Relaxed surfaces of HgAl2Sb2O7 (R32)

Miller indices refer to the conventional cell with roughly a = 5.3 Å, c = 22.6 Å. A slab's termination, or an adsorbate's site, needn't be the most stable one. Unless it was free, the lattice is the bulk crystal's, which may come from another functional.

A (10-11) slab (12 Al, 6 Hg, 42 O and 12 Sb atoms), relaxed in r2SCAN with the first 26 atoms held:
72
Lattice="8.0818 0 0 3.4618 9.9964 0 0 0 27.7448" pbc="T T F"
Hg 1.731 2.199 11.628
Hg 3.462 7.198 11.628
O 7.819 0.829 11.918
O 9.55 5.827 11.918
Sb 5.192 3.799 12.626
Sb 6.923 8.798 12.626
O 3.724 2.542 12.986
O 5.455 7.54 12.986
Al 7.372 0.246 13.527
Al 9.103 5.244 13.527
O 9.094 3.476 13.575
O 10.825 8.474 13.575
O 5.772 0.8 13.872
O 7.503 5.798 13.872
Al 4.171 1.354 14.218
O 4.816 4.957 14.17
Al 5.902 6.352 14.218
O 6.547 9.955 14.17
O 0.377 0.903 14.759
O 2.107 5.901 14.759
Sb 8.082 2.799 15.119
Sb 9.813 7.797 15.119
O 4.181 2.089 15.827
O 5.912 7.087 15.827
Hg 3.462 4.399 16.117
Hg 5.193 9.397 16.117
Sb 4.425 7.111 7.59
O 10.76 8.191 7.698
Sb 2.494 2.588 7.813
O 8.626 2.707 7.859
Hg 0.199 0.116 8.121
O 2.322 0.674 8.339
O 3.73 5.705 8.639
Al 9.464 7.963 8.964
O 5.305 8.067 9.043
Al 7.398 3.032 9.109
O 5.978 4 9.076
O 8.984 6.313 9.133
O 8.127 9.086 9.088
O 6.866 1.341 9.299
Al 6.443 9.379 9.406
O 3.177 3.081 9.572
Al 4.384 4.42 9.611
O 10.391 8.637 10.365
O 8.368 3.678 10.453
Sb 8.033 5.636 10.664
Sb 6.155 0.418 10.853
O 6.135 9.851 11.131
O 4.341 4.987 11.311
O 3.086 8.18 16.495
O 1.33 3.126 16.558
Sb 5.284 0.803 16.888
Sb 6.948 5.952 17.081
O 5.394 4.695 17.303
O 7.104 9.777 17.355
Al 10.693 7.788 18.193
Al 8.923 2.866 18.278
O 2.703 5.998 18.289
O 0.909 1.097 18.533
O 5.258 1.954 18.472
O 6.617 7.105 18.577
O 9.153 8.523 18.603
Al 5.762 3.653 18.693
O 7.476 3.677 18.717
Al 7.417 8.629 18.723
O 3.892 8.345 19.237
O 2.136 3.436 19.374
Hg 3.431 1.713 19.683
O 4.666 4.149 19.972
Sb 2.981 5.13 20.008
O 6.495 9.59 19.995
Sb 4.451 9.92 20.1

A (0001) slab (8 Al, 4 Hg, 28 O and 8 Sb atoms), relaxed in r2SCAN with the first 22 atoms held:
48
Lattice="5.2894 0 0 0 9.1615 0 0 0 29.2452" pbc="T T F"
Sb 0 0 12.13
Sb 2.645 4.581 12.13
Al 2.645 1.527 12.61
Al 0 6.108 12.61
O 1.669 0.158 13.159
O 4.319 1.366 13.159
O 1.947 3.057 13.159
O 4.313 4.738 13.159
O 1.674 5.947 13.159
O 4.592 7.638 13.159
Hg 0 3.054 14.623
Hg 2.645 7.635 14.623
O 1.674 0.161 16.087
O 4.313 1.369 16.087
O 1.947 3.051 16.087
O 4.319 4.742 16.087
O 1.669 5.95 16.087
O 4.592 7.632 16.087
Al 0 0 16.635
Al 2.645 4.581 16.635
Sb 2.645 1.527 17.115
Sb 0 6.108 17.115
Hg 0.008 0.009 8.074
O 4.187 1.781 8.522
O 1.576 6.384 8.526
O 4.24 7.321 8.498
O 1.465 2.682 8.563
O 2.124 9.099 8.553
O 4.577 4.54 8.665
Al 5.286 6.026 9.135
Al 2.58 1.54 9.174
Sb 2.63 7.497 9.629
Sb 5.234 3.065 9.656
O 2.651 1.48 10.889
O 0.009 6.168 10.878
O 0.007 0.047 18.356
O 2.653 4.52 18.367
Sb 5.275 3.192 19.617
Sb 2.589 7.623 19.589
Al 2.641 4.662 20.11
Al 5.225 9.149 20.071
O 1.932 6.149 20.58
O 4.769 1.589 20.692
O 1.596 3.367 20.747
O 4.221 4.304 20.719
O 4.11 8.007 20.682
O 1.542 8.907 20.724
Hg 2.653 1.518 21.171

A (10-11) slab (6 Al, 3 Hg, 21 O and 6 Sb atoms), relaxed in r2SCAN with the first 12 atoms held:
36
Lattice="5.2894 0 0 -2.6447 7.6368 0 0 0 27.0368" pbc="T T F"
O 1.947 1.435 11.628
Hg 0 0 11.918
O -0.698 6.202 12.208
Sb 2.645 2.747 12.916
O 4.313 1.771 13.276
Al 0 5.97 13.817
O 1.674 6.54 13.864
O 0 4.276 14.162
O 1.674 2.013 14.46
Al 0 2.583 14.508
O -0.976 6.781 15.048
Sb 2.645 5.806 15.409
O 4.75 0.917 6.843
Hg 1.844 6.688 7.446
O 1.809 4.827 8.141
Sb -0.054 2.148 8.258
O 1.682 1.476 8.711
O -0.974 5.788 9.488
Al 2.754 5.018 9.581
O 4.344 1.204 9.803
Al 2.711 1.824 10.039
O 2.969 3.518 10.469
O 1.751 6.011 10.709
Sb 0.072 4.963 10.854
Hg 2.851 0.912 15.906
O -0.492 2.444 16.248
O 1.759 7.141 16.606
Sb 0.165 3.97 17.268
O 1.233 0.232 18.253
Al 2.184 7.383 18.301
O 1.71 3.027 18.51
O -0.921 3.95 18.874
Al 2.745 4.383 18.883
O 3.838 0.987 19.005
O 2.038 5.863 19.127
Sb 2.06 1.272 19.615

A (11-20) slab (8 Al, 4 Hg, 28 O and 8 Sb atoms), relaxed in r2SCAN with the first 18 atoms held:
48
Lattice="8.0818 0 0 -3.4618 8.4823 0 0 0 24.8536" pbc="T T F"
O 4.041 0 10.756
Al 5.641 0.653 10.756
Sb 1.73 2.355 10.756
Hg -1.731 4.241 10.756
Sb 2.89 6.127 10.756
Al -1.021 7.829 10.756
O 6.089 1.009 12.429
O 0.719 2.113 12.424
O 3.901 6.369 12.424
O -1.469 7.473 12.429
O 4.996 3.685 12.703
O -0.377 4.797 12.703
Hg 0 0 13.4
Sb 4.62 1.886 13.4
Al 0.709 3.588 13.4
O 2.31 4.241 13.4
Al 3.91 4.894 13.4
Sb -0.001 6.597 13.4
O 5.094 3.633 7.427
O -0.474 4.849 7.427
O -0.203 2.16 7.567
O 4.823 6.322 7.567
Sb 5.851 1.947 7.752
Sb -1.231 6.536 7.752
O 2.31 4.241 7.92
Al 0.66 3.735 8.121
Al 3.959 4.747 8.121
Hg 0 0 8.259
O 5.799 2.085 9.717
O -1.179 6.397 9.717
O 0.365 3.456 9.871
O 4.255 5.027 9.871
O 1.338 0.56 10.066
O 3.282 7.922 10.066
O 5.555 2.002 15.058
O 0.119 3.215 15.077
O 4.501 5.268 15.077
O -0.935 6.481 15.058
Hg -1.731 4.241 15.306
O 1.379 0.692 15.355
O 3.241 7.79 15.355
Al 5.656 0.585 16.13
Al -1.036 7.897 16.13
O 4.041 0 16.459
Sb 0.597 1.976 16.633
Sb 4.023 6.506 16.633
O 6.945 1.286 17.151
O -2.325 7.196 17.151

A (01-12) slab (6 Al, 3 Hg, 21 O and 6 Sb atoms), relaxed in r2SCAN with the first 14 atoms held:
36
Lattice="5.2894 0 0 0 8.0818 0 0 0 27.0186" pbc="T T F"
O 4.313 0.719 11.381
O 1.669 5.632 11.396
Sb 2.645 1.73 11.624
O 1.674 0.262 12.5
Al 0 0.709 12.856
O 4.592 4.996 12.953
O 0 2.31 13.509
Hg 2.645 6.351 13.509
O 4.592 7.705 14.065
Al 0 3.91 14.163
O 1.674 4.358 14.519
Sb 2.645 2.89 15.395
O 4.313 3.901 15.637
O 1.669 7.07 15.622
O 1.748 2.543 7.056
Sb 0.492 3.961 7.402
O 4.476 2.897 8.386
Al 2.75 2.679 8.486
O 1.664 6.968 8.798
O 1.901 4.249 8.949
O 2.27 1.565 9.759
Al 2.436 5.77 9.777
Hg 0.218 7.971 9.764
O 4.169 5.753 10.119
Sb 5.283 4.526 11.167
Sb 5.283 0.094 15.852
O 4.169 6.949 16.9
Al 2.436 6.931 17.241
O 2.27 3.055 17.26
Hg 0.218 4.731 17.255
O 1.901 0.371 18.069
O 1.664 5.733 18.221
Al 2.75 1.941 18.532
O 4.476 1.723 18.633
Sb 0.492 0.659 19.616
O 1.748 2.077 19.962
